Relaxed structures from a DFT study of the reaction O-WF5* + H2O → O-WF4(OH)* + HF (co-reactant's ligand exchange; following O-H* + WF6 → O-WF5* + HF; the grafted W is bonded to one O and one OH of the surface) on amorphous InGaZnO4 with 6.9 OH per nm²

They can include metastable forms and reference structures, such as a clean host or a free molecule. Learned potentials proposed many of the starting structures, and made any amorphous part.

A slab (F5Ga12H15In12O56WZn12), relaxed in r2SCAN+rVV10 with the first 49 atoms held:
113
Lattice="10.829 0 0 0.3179 10.7511 0 0 0 27.5" pbc="T T F"
H 6.159 1.301 6.038
H 9.985 6.903 6
O 6.706 1.677 6.732
H 1.831 8.44 6.737
O 10.09 6.826 6.95
O 8.868 9.608 7.05
H 6.772 5.285 7.134
O 2.513 8.651 7.381
H 3.297 10.146 7.561
Zn 3.717 7.121 7.902
Zn 6.086 3.032 8.03
O 6.423 4.947 7.963
O 2.601 5.678 8.016
In 7.698 0.346 8.124
Zn 0.766 6.134 8.088
Ga 9.493 8.29 8.071
O 3.888 10.652 8.162
O 5.386 7.717 8.442
O 4.489 2.702 9.114
O 0.259 7.92 9.051
O 1.716 3.176 9.243
Zn 1.709 9.127 9.236
Ga 4.83 9.322 9.173
O 7.258 2.042 9.269
In 2.622 1.39 9.402
H 9.552 5.044 9.396
O 10.501 5.272 9.447
O 6.345 10.305 9.376
O 8.415 7.617 9.45
In 3.377 4.463 9.578
In 6.727 6.307 9.645
O 9.246 10.389 9.787
O 0.994 0.127 9.881
O 3.435 8.629 10.243
In 5.629 1.426 10.6
O 8.09 4.944 10.619
O 4.987 5.459 10.582
Ga 10.218 0.599 10.681
O 9.913 2.411 10.734
Zn 8.079 2.971 10.749
In 10.23 7.105 10.838
In 7.68 9.351 10.783
In 0.573 3.853 10.89
O 3.678 0.929 11.12
O 2.184 5.177 11.183
Zn 4.381 7.154 11.381
O 6.287 7.765 11.385
O 6.467 2.804 11.964
Zn 2.419 8.977 11.968
O 0.554 8.519 11.88
O 6.588 0.078 11.969
O 1.544 2.349 12.123
O 10.39 5.533 12.206
Zn 5.666 4.571 12.268
Ga 8.674 4.973 12.44
O 9.968 0.352 12.527
O 8.765 8.325 12.451
Ga 2.894 1.168 12.872
O 3.28 7.288 12.891
Ga 7.119 7.564 13.07
Ga 10.278 9.346 13.1
O 8.904 3.285 13.18
O 7.173 5.727 13.218
In 2.304 5.409 13.289
O 3.031 10.094 13.345
In 10.776 2.182 13.472
In 6.626 1.294 13.569
O 4.265 4.543 13.627
O 4.482 1.579 13.939
O 5.939 8.419 14.161
Zn 4.017 8.529 14.198
O 1.681 1.374 14.484
O 0.986 4.079 14.538
O 1.219 6.635 14.727
Ga 4.756 3.225 14.781
O 10.766 9.643 14.851
O 7.426 0.024 15.038
O 6.622 2.941 14.988
Ga 8.416 3.362 14.997
H 4.579 0.455 15.199
H 6.151 5.888 15.19
H 1.731 7.35 15.154
Zn 1.794 10.357 15.239
O 9.728 2.109 15.428
O 9.13 4.955 15.479
Ga 6.83 9.263 15.538
O 8.288 8.067 15.552
Ga 0.188 5.402 15.737
O 2.823 8.78 15.744
Zn 9.186 0.324 15.763
O 5.173 10.553 15.908
F 4.261 6.459 16.04
In 1.579 2.638 16.122
O 6.528 5.853 16.082
O 3.683 3.157 16.29
Zn 10.183 8.482 16.308
H 4.369 10.146 16.269
Ga 8.396 6.411 16.372
H 2.974 8.393 16.619
O 10.21 6.702 16.903
O 1.409 0.755 17.025
H 3.964 3.776 16.988
O 5.99 8.336 17.047
O 0.945 4.347 17.16
O 9.972 10.117 17.398
H 0.665 0.534 17.6
W 5.423 6.739 17.563
H 0.604 4.475 18.049
F 5.002 4.901 17.971
F 7.455 6.402 18.066
F 3.717 7.401 18.069
H 9.349 10.065 18.128
F 5.604 6.945 19.396

A slab (F5Ga12H15In12O56WZn12), relaxed in r2SCAN+rVV10 with the first 49 atoms held:
113
Lattice="10.829 0 0 0.3179 10.7511 0 0 0 27.5" pbc="T T F"
H 6.159 1.301 6.038
H 9.985 6.903 6
O 6.706 1.677 6.732
H 1.831 8.44 6.737
O 10.09 6.826 6.95
O 8.868 9.608 7.05
H 6.772 5.285 7.134
O 2.513 8.651 7.381
H 3.297 10.146 7.561
Zn 3.717 7.121 7.902
Zn 6.086 3.032 8.03
O 6.423 4.947 7.963
O 2.601 5.678 8.016
In 7.698 0.346 8.124
Zn 0.766 6.134 8.088
Ga 9.493 8.29 8.071
O 3.888 10.652 8.162
O 5.386 7.717 8.442
O 4.489 2.702 9.114
O 0.259 7.92 9.051
O 1.716 3.176 9.243
Zn 1.709 9.127 9.236
Ga 4.83 9.322 9.173
O 7.258 2.042 9.269
In 2.622 1.39 9.402
H 9.552 5.044 9.396
O 10.501 5.272 9.447
O 6.345 10.305 9.376
O 8.415 7.617 9.45
In 3.377 4.463 9.578
In 6.727 6.307 9.645
O 9.246 10.389 9.787
O 0.994 0.127 9.881
O 3.435 8.629 10.243
In 5.629 1.426 10.6
O 8.09 4.944 10.619
O 4.987 5.459 10.582
Ga 10.218 0.599 10.681
O 9.913 2.411 10.734
Zn 8.079 2.971 10.749
In 10.23 7.105 10.838
In 7.68 9.351 10.783
In 0.573 3.853 10.89
O 3.678 0.929 11.12
O 2.184 5.177 11.183
Zn 4.381 7.154 11.381
O 6.287 7.765 11.385
O 6.467 2.804 11.964
Zn 2.419 8.977 11.968
O 0.569 8.492 11.893
O 6.601 0.078 11.996
O 1.523 2.342 12.112
O 10.38 5.519 12.205
Zn 5.673 4.561 12.264
O 8.774 8.33 12.436
O 9.965 0.336 12.52
Ga 8.676 4.926 12.483
Ga 2.892 1.19 12.866
O 3.314 7.319 12.903
Ga 7.133 7.548 13.038
Ga 10.298 9.338 13.098
O 8.875 3.247 13.249
O 7.167 5.726 13.22
In 2.338 5.427 13.274
O 3.05 10.104 13.328
In 10.748 2.174 13.462
In 6.557 1.297 13.601
O 4.29 4.617 13.646
O 4.45 1.656 13.867
O 5.998 8.47 14.166
Zn 4.067 8.598 14.175
O 1.661 1.361 14.46
O 1.056 4.061 14.525
Ga 4.73 3.243 14.754
O 1.305 6.623 14.754
O 10.801 9.669 14.841
O 6.592 2.978 14.955
Ga 8.417 3.342 15.141
H 6.269 5.864 15.148
O 7.326 0.089 15.213
H 1.849 7.317 15.194
Zn 1.884 10.346 15.215
O 9.218 5.002 15.297
O 9.775 2.085 15.444
O 8.486 8.026 15.403
Ga 7.066 9.156 15.484
Ga 0.25 5.359 15.686
O 2.819 8.701 15.704
Zn 9.204 0.316 15.786
O 6.651 5.948 16.038
In 1.586 2.596 16.102
F 4.344 6.368 16.154
O 3.682 3.195 16.302
Ga 8.541 6.406 16.276
Zn 10.38 8.448 16.28
H 3.122 8.552 16.607
O 10.319 6.674 16.89
O 1.473 0.717 17.027
H 3.955 3.839 16.97
O 6.073 8.426 16.967
O 0.7 4.181 17.182
O 7.961 3.36 17.284
O 10.005 10.05 17.383
H 7.126 3.794 17.524
W 5.577 6.813 17.548
H 0.708 0.499 17.575
H 8.647 3.707 17.867
H 1.022 4.608 17.981
F 5.399 4.938 18.03
F 7.621 6.527 17.992
F 3.887 7.43 18.125
H 9.402 9.962 18.125
F 5.821 7.07 19.372

A slab (F5Ga12H15In12O56WZn12), relaxed in r2SCAN+rVV10 with the first 49 atoms held:
113
Lattice="10.829 0 0 0.3179 10.7511 0 0 0 27.5" pbc="T T F"
H 6.159 1.301 6.038
H 9.985 6.903 6
O 6.706 1.677 6.732
H 1.832 8.44 6.737
O 10.09 6.826 6.95
O 8.868 9.608 7.05
H 6.772 5.285 7.134
O 2.513 8.651 7.381
H 3.297 10.146 7.561
Zn 3.717 7.121 7.902
Zn 6.086 3.032 8.03
O 6.423 4.947 7.963
O 2.601 5.678 8.016
In 7.698 0.346 8.124
Zn 0.766 6.134 8.088
Ga 9.493 8.29 8.071
O 3.888 10.652 8.162
O 5.386 7.717 8.442
O 4.489 2.702 9.114
O 0.259 7.92 9.051
O 1.716 3.176 9.243
Zn 1.709 9.127 9.236
Ga 4.83 9.322 9.173
O 7.258 2.042 9.269
In 2.622 1.39 9.402
H 9.552 5.044 9.396
O 10.501 5.272 9.447
O 8.415 7.617 9.45
O 6.345 10.305 9.376
In 3.377 4.463 9.578
In 6.727 6.307 9.645
O 9.246 10.39 9.787
O 0.994 0.127 9.881
O 3.435 8.628 10.243
In 5.629 1.426 10.6
O 8.09 4.944 10.619
O 4.987 5.459 10.582
Ga 10.218 0.599 10.681
O 9.913 2.411 10.734
Zn 8.079 2.971 10.749
In 10.23 7.105 10.838
In 7.68 9.351 10.783
In 0.573 3.853 10.89
O 3.678 0.929 11.12
O 2.184 5.177 11.183
Zn 4.381 7.154 11.381
O 6.286 7.765 11.385
O 6.467 2.804 11.964
Zn 2.419 8.978 11.968
O 0.555 8.52 11.874
O 6.587 0.076 11.978
O 1.534 2.342 12.117
O 10.391 5.528 12.202
Zn 5.668 4.573 12.266
Ga 8.676 4.968 12.439
O 8.763 8.322 12.444
O 9.956 0.353 12.523
Ga 2.883 1.172 12.861
O 3.298 7.31 12.903
Ga 7.116 7.554 13.063
Ga 10.276 9.345 13.092
O 8.905 3.283 13.186
O 7.176 5.72 13.22
In 2.302 5.434 13.284
O 3.029 10.103 13.335
In 10.772 2.175 13.477
In 6.62 1.29 13.578
O 4.266 4.563 13.631
O 4.472 1.599 13.929
O 5.943 8.404 14.166
Zn 4.002 8.567 14.26
O 1.674 1.364 14.481
O 0.996 4.053 14.539
O 1.181 6.616 14.695
Ga 4.761 3.243 14.771
O 10.759 9.66 14.835
O 6.621 2.942 14.991
Ga 8.419 3.354 15.002
O 7.389 0.044 15.099
H 4.483 0.467 15.096
H 1.699 7.344 15.13
H 6.166 5.923 15.208
Zn 1.829 10.338 15.216
O 9.719 2.091 15.431
O 9.136 4.939 15.5
O 8.337 8.053 15.522
Ga 6.875 9.225 15.52
Ga 0.197 5.38 15.729
O 2.603 8.617 15.681
O 4.96 10.435 15.714
Zn 9.189 0.301 15.769
In 1.601 2.626 16.115
O 6.549 5.892 16.098
F 4.299 6.536 16.052
O 3.716 3.14 16.303
Zn 10.258 8.461 16.282
Ga 8.429 6.415 16.378
H 2.906 8.401 16.573
H 4.579 10.646 16.575
O 10.239 6.691 16.908
O 1.527 0.737 17.03
H 3.973 3.788 16.984
O 6.047 8.397 17.062
O 0.967 4.333 17.157
O 10.035 10.094 17.387
H 0.79 0.501 17.609
W 5.459 6.799 17.575
H 0.632 4.467 18.048
F 5 4.971 17.98
F 7.486 6.44 18.075
F 3.769 7.489 18.08
H 9.44 10.027 18.138
F 5.644 6.998 19.41

A slab (F4Ga12H14In12O56WZn12), relaxed in r2SCAN+rVV10 with the first 49 atoms held:
111
Lattice="10.829 0 0 0.3179 10.7511 0 0 0 27.5" pbc="T T F"
H 6.159 1.301 6.038
H 9.985 6.903 6
O 6.706 1.677 6.732
H 1.831 8.44 6.737
O 10.09 6.826 6.95
O 8.868 9.608 7.05
H 6.772 5.285 7.134
O 2.513 8.651 7.381
H 3.297 10.146 7.561
Zn 3.717 7.121 7.902
Zn 6.086 3.032 8.03
O 6.423 4.947 7.963
O 2.601 5.678 8.016
In 7.698 0.346 8.124
Zn 0.766 6.134 8.088
Ga 9.493 8.29 8.071
O 3.888 10.652 8.162
O 5.386 7.717 8.442
O 4.489 2.702 9.114
O 0.259 7.92 9.051
O 1.716 3.176 9.243
Zn 1.709 9.127 9.236
Ga 4.83 9.322 9.173
O 7.258 2.042 9.269
In 2.622 1.39 9.402
H 9.552 5.044 9.396
O 10.501 5.272 9.447
O 6.345 10.305 9.376
O 8.415 7.617 9.45
In 3.377 4.463 9.578
In 6.727 6.307 9.645
O 9.246 10.389 9.787
O 0.994 0.127 9.881
O 3.435 8.629 10.243
In 5.629 1.426 10.6
O 8.09 4.944 10.619
O 4.987 5.459 10.582
Ga 10.218 0.599 10.681
O 9.913 2.411 10.734
Zn 8.079 2.971 10.749
In 10.23 7.105 10.838
In 7.68 9.351 10.783
In 0.573 3.853 10.89
O 3.678 0.929 11.12
O 2.184 5.177 11.183
Zn 4.381 7.154 11.381
O 6.287 7.765 11.385
O 6.467 2.804 11.964
Zn 2.419 8.977 11.968
O 0.561 8.508 11.879
O 6.592 0.074 11.987
O 1.529 2.35 12.125
O 10.397 5.544 12.21
Zn 5.66 4.555 12.268
Ga 8.678 4.981 12.433
O 8.761 8.33 12.444
O 9.966 0.344 12.521
Ga 2.884 1.18 12.869
O 3.29 7.309 12.897
Ga 7.116 7.547 13.054
Ga 10.287 9.341 13.087
O 8.923 3.311 13.18
O 7.179 5.722 13.227
In 2.304 5.431 13.288
O 3.038 10.104 13.33
In 10.761 2.169 13.476
In 6.493 1.237 13.62
O 4.282 4.623 13.656
O 4.428 1.672 13.878
O 5.953 8.456 14.155
Zn 4.013 8.565 14.214
O 1.654 1.361 14.483
O 1.001 4.059 14.552
Ga 4.738 3.258 14.77
O 1.231 6.617 14.758
O 10.748 9.649 14.842
O 6.6 2.928 14.982
Ga 8.394 3.334 14.977
O 7.272 0.028 15.203
H 6.129 5.911 15.217
H 1.768 7.322 15.192
Zn 1.824 10.358 15.245
O 9.667 2.047 15.395
O 8.406 7.927 15.439
Ga 7.01 9.1 15.507
O 9.153 4.874 15.569
O 2.727 8.712 15.701
Zn 9.14 0.28 15.766
Ga 0.222 5.357 15.761
In 1.627 2.615 16.119
O 6.525 5.911 16.101
F 4.283 6.556 16.058
O 3.706 3.194 16.312
Zn 10.298 8.41 16.254
Ga 8.45 6.346 16.422
H 3.025 8.521 16.601
O 10.266 6.666 16.944
O 1.398 0.748 17.039
H 3.927 3.872 16.974
O 5.997 8.469 16.977
O 0.996 4.312 17.184
O 9.923 10.022 17.368
H 0.634 0.55 17.595
W 5.457 6.856 17.563
H 0.64 4.421 18.069
F 4.934 5.079 18.059
O 7.444 6.41 18.065
F 3.775 7.551 18.093
H 9.309 9.957 18.103
H 7.718 6.75 18.922
F 5.679 7.202 19.405

A slab (F4Ga12H14In12O56WZn12), relaxed in r2SCAN+rVV10 with the first 49 atoms held:
111
Lattice="10.829 0 0 0.3179 10.7511 0 0 0 27.5" pbc="T T F"
H 6.159 1.301 6.038
H 9.985 6.903 6
O 6.706 1.677 6.732
H 1.831 8.44 6.737
O 10.09 6.826 6.95
O 8.868 9.608 7.05
H 6.772 5.285 7.134
O 2.513 8.651 7.381
H 3.297 10.146 7.561
Zn 3.717 7.121 7.902
Zn 6.086 3.032 8.03
O 6.423 4.947 7.963
O 2.601 5.678 8.016
In 7.698 0.346 8.124
Zn 0.766 6.134 8.088
Ga 9.493 8.29 8.071
O 3.888 10.652 8.162
O 5.386 7.717 8.442
O 4.489 2.702 9.114
O 0.259 7.92 9.051
O 1.716 3.176 9.243
Zn 1.709 9.127 9.236
Ga 4.83 9.322 9.173
O 7.258 2.042 9.269
In 2.622 1.39 9.402
H 9.552 5.044 9.396
O 10.501 5.272 9.447
O 6.345 10.305 9.376
O 8.415 7.617 9.45
In 3.377 4.463 9.578
In 6.727 6.307 9.645
O 9.246 10.389 9.787
O 0.994 0.127 9.881
O 3.435 8.629 10.243
In 5.629 1.426 10.6
O 8.09 4.944 10.619
O 4.987 5.459 10.582
Ga 10.218 0.599 10.681
O 9.913 2.411 10.734
Zn 8.079 2.971 10.749
In 10.23 7.105 10.838
In 7.68 9.351 10.783
In 0.573 3.853 10.89
O 3.678 0.929 11.12
O 2.184 5.177 11.183
Zn 4.381 7.154 11.381
O 6.287 7.765 11.385
O 6.467 2.804 11.964
Zn 2.419 8.977 11.968
O 0.563 8.506 11.88
O 6.591 0.074 11.987
O 1.528 2.35 12.127
O 10.396 5.542 12.21
Zn 5.659 4.556 12.269
Ga 8.678 4.978 12.434
O 8.766 8.329 12.434
O 9.966 0.342 12.521
Ga 2.884 1.183 12.869
O 3.291 7.31 12.897
Ga 7.123 7.55 13.056
Ga 10.289 9.339 13.087
O 8.921 3.305 13.181
O 7.179 5.722 13.228
In 2.302 5.433 13.288
O 3.037 10.108 13.328
In 10.761 2.164 13.475
In 6.493 1.24 13.617
O 4.282 4.626 13.66
O 4.427 1.674 13.88
O 5.954 8.465 14.148
Zn 4.018 8.576 14.204
O 1.654 1.36 14.488
O 1.001 4.06 14.553
Ga 4.737 3.259 14.772
O 1.23 6.616 14.76
O 10.757 9.652 14.84
O 6.598 2.929 14.983
Ga 8.393 3.327 14.978
O 7.282 0.037 15.196
H 6.178 5.893 15.209
H 1.767 7.327 15.185
Zn 1.833 10.353 15.247
O 9.675 2.048 15.4
O 8.417 7.93 15.377
Ga 7.024 9.107 15.494
O 9.147 4.868 15.564
O 2.736 8.704 15.692
Zn 9.146 0.28 15.771
Ga 0.215 5.356 15.759
In 1.613 2.616 16.121
O 6.549 5.927 16.104
F 4.277 6.522 16.109
Zn 10.301 8.409 16.245
O 3.701 3.196 16.315
Ga 8.438 6.362 16.378
H 3.016 8.472 16.592
O 10.24 6.665 16.926
O 1.399 0.747 17.049
H 3.928 3.862 16.982
O 6.036 8.478 16.968
O 0.983 4.313 17.191
O 9.921 10.01 17.366
H 0.625 0.548 17.59
W 5.457 6.884 17.575
H 0.571 4.395 18.055
F 5.161 5.072 18.107
F 7.496 6.577 18.066
O 3.709 7.526 18.08
H 9.304 9.915 18.096
H 3.72 7.865 18.983
F 5.676 7.266 19.401

A slab (F4Ga12H14In12O56WZn12), relaxed in r2SCAN+rVV10 with the first 49 atoms held:
111
Lattice="10.829 0 0 0.3179 10.7511 0 0 0 27.5" pbc="T T F"
H 6.159 1.301 6.038
H 9.985 6.903 6
O 6.706 1.677 6.732
H 1.831 8.44 6.737
O 10.09 6.826 6.95
O 8.868 9.608 7.05
H 6.772 5.285 7.134
O 2.513 8.651 7.381
H 3.297 10.146 7.561
Zn 3.717 7.121 7.902
Zn 6.086 3.032 8.03
O 6.423 4.947 7.963
O 2.601 5.678 8.016
In 7.698 0.346 8.124
Zn 0.766 6.134 8.088
Ga 9.493 8.29 8.071
O 3.888 10.652 8.162
O 5.386 7.717 8.442
O 4.489 2.702 9.114
O 0.259 7.92 9.051
O 1.716 3.176 9.243
Zn 1.709 9.127 9.236
Ga 4.83 9.322 9.173
O 7.258 2.042 9.269
In 2.622 1.39 9.402
H 9.552 5.044 9.396
O 10.501 5.272 9.447
O 6.345 10.305 9.376
O 8.415 7.617 9.45
In 3.377 4.463 9.578
In 6.727 6.307 9.645
O 9.246 10.389 9.787
O 0.994 0.127 9.881
O 3.435 8.629 10.243
In 5.629 1.426 10.6
O 8.09 4.944 10.619
O 4.987 5.459 10.582
Ga 10.218 0.599 10.681
O 9.913 2.411 10.734
Zn 8.079 2.971 10.749
In 10.23 7.105 10.838
In 7.68 9.351 10.783
In 0.573 3.853 10.89
O 3.678 0.929 11.12
O 2.184 5.177 11.183
Zn 4.381 7.154 11.381
O 6.287 7.765 11.385
O 6.467 2.804 11.964
Zn 2.419 8.977 11.968
O 0.559 8.51 11.879
O 6.597 0.078 11.987
O 1.526 2.352 12.128
O 10.41 5.545 12.21
Zn 5.674 4.567 12.279
Ga 8.689 4.985 12.423
O 9.961 0.345 12.522
O 8.754 8.325 12.456
Ga 2.89 1.189 12.869
O 3.288 7.314 12.898
Ga 7.099 7.524 13.061
Ga 10.278 9.34 13.083
O 8.934 3.327 13.194
O 7.194 5.708 13.208
In 2.296 5.432 13.281
O 3.037 10.107 13.334
In 10.757 2.169 13.477
In 6.489 1.235 13.624
O 4.247 4.599 13.616
O 4.429 1.675 13.89
O 5.966 8.488 14.143
Zn 4.031 8.566 14.203
O 1.652 1.365 14.478
O 0.989 4.06 14.564
Ga 4.748 3.282 14.758
O 1.241 6.613 14.77
O 10.76 9.653 14.835
O 6.6 2.929 14.989
Ga 8.389 3.35 14.982
O 7.28 0.026 15.209
H 1.786 7.312 15.202
Zn 1.843 10.354 15.22
O 9.665 2.057 15.401
O 8.422 7.932 15.486
Ga 7.018 9.095 15.506
O 9.137 4.875 15.637
O 2.751 8.71 15.704
Zn 9.146 0.284 15.759
Ga 0.233 5.351 15.777
In 1.635 2.611 16.114
F 6.533 6.005 16.098
F 4.263 6.551 16.217
O 3.708 3.21 16.301
Zn 10.334 8.422 16.254
Ga 8.499 6.373 16.472
H 3.052 8.543 16.605
O 1.423 0.742 17.043
H 3.93 3.892 16.955
O 10.314 6.68 16.964
O 6.021 8.46 16.988
O 1.006 4.302 17.205
O 9.961 10.039 17.369
H 0.63 0.54 17.558
W 5.496 6.868 17.637
F 5.105 5.031 18.022
H 0.589 4.369 18.067
O 7.487 6.419 18.094
H 9.34 9.968 18.098
F 3.821 7.553 18.262
H 7.776 6.742 18.954
O 5.788 7.207 19.507
H 4.984 7.524 19.932

A slab (F4Ga12H14In12O56WZn12), relaxed in r2SCAN+rVV10 with the first 49 atoms held:
111
Lattice="10.829 0 0 0.3179 10.7511 0 0 0 27.5" pbc="T T F"
H 6.159 1.301 6.038
H 9.985 6.903 6
O 6.706 1.677 6.732
H 1.832 8.44 6.737
O 10.09 6.826 6.95
O 8.868 9.608 7.05
H 6.772 5.285 7.134
O 2.513 8.651 7.381
H 3.297 10.146 7.561
Zn 3.717 7.121 7.902
Zn 6.086 3.032 8.03
O 6.423 4.947 7.963
O 2.601 5.678 8.016
In 7.698 0.346 8.124
Zn 0.766 6.134 8.088
Ga 9.493 8.29 8.071
O 3.888 10.652 8.162
O 5.386 7.717 8.442
O 4.489 2.702 9.114
O 0.259 7.92 9.051
O 1.716 3.176 9.243
Zn 1.709 9.127 9.236
Ga 4.83 9.322 9.173
O 7.258 2.042 9.269
In 2.622 1.39 9.402
H 9.552 5.044 9.396
O 10.501 5.272 9.447
O 8.415 7.617 9.45
O 6.345 10.305 9.376
In 3.377 4.463 9.578
In 6.727 6.307 9.645
O 9.246 10.39 9.787
O 0.994 0.127 9.881
O 3.435 8.628 10.243
In 5.629 1.426 10.6
O 8.09 4.944 10.619
O 4.987 5.459 10.582
Ga 10.218 0.599 10.681
O 9.913 2.411 10.734
Zn 8.079 2.971 10.749
In 10.23 7.105 10.838
In 7.68 9.351 10.783
In 0.573 3.853 10.89
O 3.678 0.929 11.12
O 2.184 5.177 11.183
Zn 4.381 7.154 11.381
O 6.286 7.765 11.385
O 6.467 2.804 11.964
Zn 2.419 8.978 11.968
O 0.561 8.508 11.879
O 6.593 0.073 11.987
O 1.528 2.35 12.126
O 10.397 5.544 12.209
Zn 5.661 4.555 12.268
Ga 8.679 4.981 12.432
O 8.761 8.329 12.445
O 9.966 0.343 12.521
Ga 2.884 1.18 12.869
O 3.291 7.309 12.897
Ga 7.115 7.547 13.053
Ga 10.288 9.34 13.088
O 8.925 3.312 13.18
O 7.18 5.721 13.227
In 2.304 5.432 13.288
O 3.039 10.104 13.33
In 10.761 2.167 13.478
In 6.493 1.235 13.621
O 4.283 4.624 13.655
O 4.429 1.673 13.879
O 5.955 8.454 14.157
Zn 4.014 8.567 14.213
O 1.655 1.361 14.483
O 1.005 4.06 14.554
Ga 4.741 3.26 14.768
O 1.228 6.62 14.756
O 10.75 9.649 14.843
O 6.602 2.928 14.981
Ga 8.396 3.335 14.976
O 7.271 0.027 15.205
H 6.132 5.914 15.216
H 1.767 7.323 15.189
Zn 1.824 10.359 15.248
O 9.666 2.046 15.394
O 8.409 7.929 15.448
Ga 7.011 9.098 15.51
O 9.155 4.874 15.571
O 2.731 8.714 15.702
Zn 9.139 0.279 15.767
Ga 0.224 5.357 15.763
In 1.635 2.617 16.118
O 6.527 5.911 16.101
F 4.284 6.553 16.058
O 3.712 3.194 16.312
Zn 10.301 8.41 16.257
Ga 8.453 6.345 16.427
H 3.028 8.52 16.601
O 10.269 6.665 16.947
O 1.405 0.751 17.04
H 3.935 3.871 16.974
O 5.997 8.467 16.979
O 0.999 4.312 17.184
O 9.929 10.024 17.369
H 0.642 0.554 17.597
W 5.458 6.853 17.563
H 0.657 4.428 18.073
F 4.934 5.075 18.058
O 7.444 6.409 18.068
F 3.774 7.545 18.093
H 9.322 9.962 18.11
H 7.717 6.744 18.927
F 5.678 7.199 19.406

A slab (F4Ga12H14In12O56WZn12), relaxed in r2SCAN+rVV10 with the first 49 atoms held:
111
Lattice="10.829 0 0 0.3179 10.7511 0 0 0 27.5" pbc="T T F"
H 6.159 1.301 6.038
H 9.985 6.903 6
O 6.706 1.677 6.732
H 1.831 8.44 6.737
O 10.09 6.826 6.95
O 8.868 9.608 7.05
H 6.772 5.285 7.134
O 2.513 8.651 7.381
H 3.297 10.146 7.561
Zn 3.717 7.121 7.902
Zn 6.086 3.032 8.03
O 6.423 4.947 7.963
O 2.601 5.678 8.016
In 7.698 0.346 8.124
Zn 0.766 6.134 8.088
Ga 9.493 8.29 8.071
O 3.888 10.652 8.162
O 5.386 7.717 8.442
O 4.489 2.702 9.114
O 0.259 7.92 9.051
O 1.716 3.176 9.243
Zn 1.709 9.127 9.236
Ga 4.83 9.322 9.173
O 7.258 2.042 9.269
In 2.622 1.39 9.402
H 9.552 5.044 9.396
O 10.501 5.272 9.447
O 6.345 10.305 9.376
O 8.415 7.617 9.45
In 3.377 4.463 9.578
In 6.727 6.307 9.645
O 9.246 10.389 9.787
O 0.994 0.127 9.881
O 3.435 8.629 10.243
In 5.629 1.426 10.6
O 8.09 4.944 10.619
O 4.987 5.459 10.582
Ga 10.218 0.599 10.681
O 9.913 2.411 10.734
Zn 8.079 2.971 10.749
In 10.23 7.105 10.838
In 7.68 9.351 10.783
In 0.573 3.853 10.89
O 3.678 0.929 11.12
O 2.184 5.177 11.183
Zn 4.381 7.154 11.381
O 6.287 7.765 11.385
O 6.467 2.804 11.964
Zn 2.419 8.977 11.968
O 0.561 8.507 11.879
O 6.592 0.073 11.988
O 1.528 2.349 12.125
O 10.397 5.544 12.21
Zn 5.66 4.555 12.268
Ga 8.679 4.981 12.433
O 8.761 8.33 12.444
O 9.966 0.343 12.521
Ga 2.884 1.18 12.869
O 3.291 7.309 12.897
Ga 7.116 7.547 13.054
Ga 10.287 9.34 13.087
O 8.923 3.311 13.18
O 7.179 5.721 13.227
In 2.304 5.432 13.288
O 3.037 10.104 13.331
In 10.761 2.168 13.476
In 6.493 1.237 13.62
O 4.282 4.623 13.656
O 4.428 1.672 13.879
O 5.953 8.456 14.156
Zn 4.013 8.566 14.214
O 1.654 1.362 14.483
O 1.003 4.06 14.553
Ga 4.738 3.259 14.77
O 1.228 6.62 14.756
O 10.748 9.649 14.842
O 6.6 2.928 14.982
Ga 8.394 3.334 14.977
O 7.272 0.028 15.203
H 6.129 5.913 15.216
H 1.767 7.322 15.191
Zn 1.824 10.358 15.244
O 9.667 2.047 15.395
O 8.406 7.927 15.438
Ga 7.011 9.1 15.507
O 9.153 4.874 15.568
O 2.728 8.713 15.701
Zn 9.14 0.28 15.767
Ga 0.222 5.357 15.761
In 1.627 2.615 16.119
O 6.525 5.911 16.1
F 4.283 6.556 16.058
O 3.706 3.194 16.312
Zn 10.3 8.409 16.252
Ga 8.451 6.346 16.422
H 3.026 8.522 16.601
O 10.266 6.666 16.943
O 1.4 0.749 17.04
H 3.927 3.871 16.974
O 5.999 8.469 16.978
O 0.995 4.312 17.185
O 9.924 10.02 17.367
H 0.636 0.549 17.595
W 5.458 6.856 17.562
H 0.635 4.419 18.068
F 4.934 5.079 18.058
O 7.445 6.41 18.065
F 3.776 7.552 18.094
H 9.314 9.958 18.106
H 7.72 6.749 18.922
F 5.68 7.202 19.405
